Orthorhombic La3CuGe3 from first principles

This crystal was modelled from La3CuSi3 (Imm2; itself a constructed crystal) by replacing Si by Ge.

We optimised the atoms and lattice with plane-wave r2SCAN in our DFT code, keeping the symmetry. For comparison we relaxed it with the hybrid HSEsol (our DFT code), PBEsol (our DFT code) and the machine-learned potential PET-OMat-S.

Computing times, on virtual CPUs of a shared AMD EPYC server
Method | k-points | One run
r2SCAN (our DFT code) | 9×9×9 | 3.1 min on 1 CPU
PBEsol (our DFT code) | 9×9×9 | 1.9 min on 1 CPU
rMS-RPBEl (VASP) | 9×9×9 | not given
HSEsol (our DFT code) | 7×7×7 | 88 s on 8 CPUs
PET-OMat-S | n/a | under 1 s on 1 CPU
One run is the wall time to compute the 7-atom cell from scratch, at fixed geometry with those k-points, plus any analysis of its bands, orbitals and charges, which differs between methods.

HSEsol tends to make a metal's bands too wide and its moments too large, so a GGA is often nearer to measurement. HSEsol is HSE06's screened hybrid on PBEsol in place of PBE. The density of states is a broadened average over interpolated bands, and can be 20% or more from the value at the Fermi level itself.

The crystal is orthorhombic (Imm2). Its primitive cell in POSCAR format:
La3CuGe3
1.0
-4.1919 0 0
0 4.4666 0
2.0959 -2.2333 -9.3434
Ge Cu La
3 1 3
Direct
0.4601 0.4601 0.9202
0.1796 0.1796 0.3593
0.8731 0.3731 0.7463
0.7468 0.2468 0.4937
0.9985 0.9985 0.9971
0.6347 0.6347 0.2695
0.3173 0.8173 0.6346

Property | r2SCAN | HSEsol | PBEsol | PET-OMat-S
Formation energy (eV/atom) | −0.817 | n/a | −0.758 | −0.742
Volume per atom (Å³) | 24.99 | 24.24 | 24.00 | 25.09
Bulk modulus (GPa) | n/a | n/a | 70 | 62
Density of states at E_F (states/eV per atom) | 0.78 | 0.67 | 0.82 | n/a
Shear modulus (GPa) | n/a | n/a | 35 | 31
Debye temperature from elasticity (K) | n/a | n/a | 258 | 246
Highest phonon at Γ (cm⁻¹) | 236 | n/a | 246 | 225

It has no band gap in r2SCAN, and the states at the Fermi level are mainly La d. It has none in HSEsol either.

At 0 K, r2SCAN finds no imaginary vibration at the zone centre.